Relaxed structures: Cu6Sn5 with Zn on 2 of 10 Sn sites

The cell and atoms relaxed within their starting symmetry. The learned potential PET-MAD chose the sites of any additives.

The crystal (Cu12Sn8Zn2), relaxed in r2SCAN:
{"group": "C2/c", "cell": {"a": 10.885, "b": 7.103, "c": 9.716, "beta": 99.22}, "sites": [["Cu", "4a", 0, 0, 0], ["Cu", "4e", 0, 0.1491, 0.25], ["Cu", "8f", 0.0998, 0.4829, 0.2064], ["Cu", "8f", 0.1912, 0.006, 0.888], ["Sn", "8f", 0.1047, 0.3387, 0.4716], ["Sn", "8f", 0.2133, 0.1567, 0.142], ["Zn", "4e", 0, 0.1997, 0.75]]}
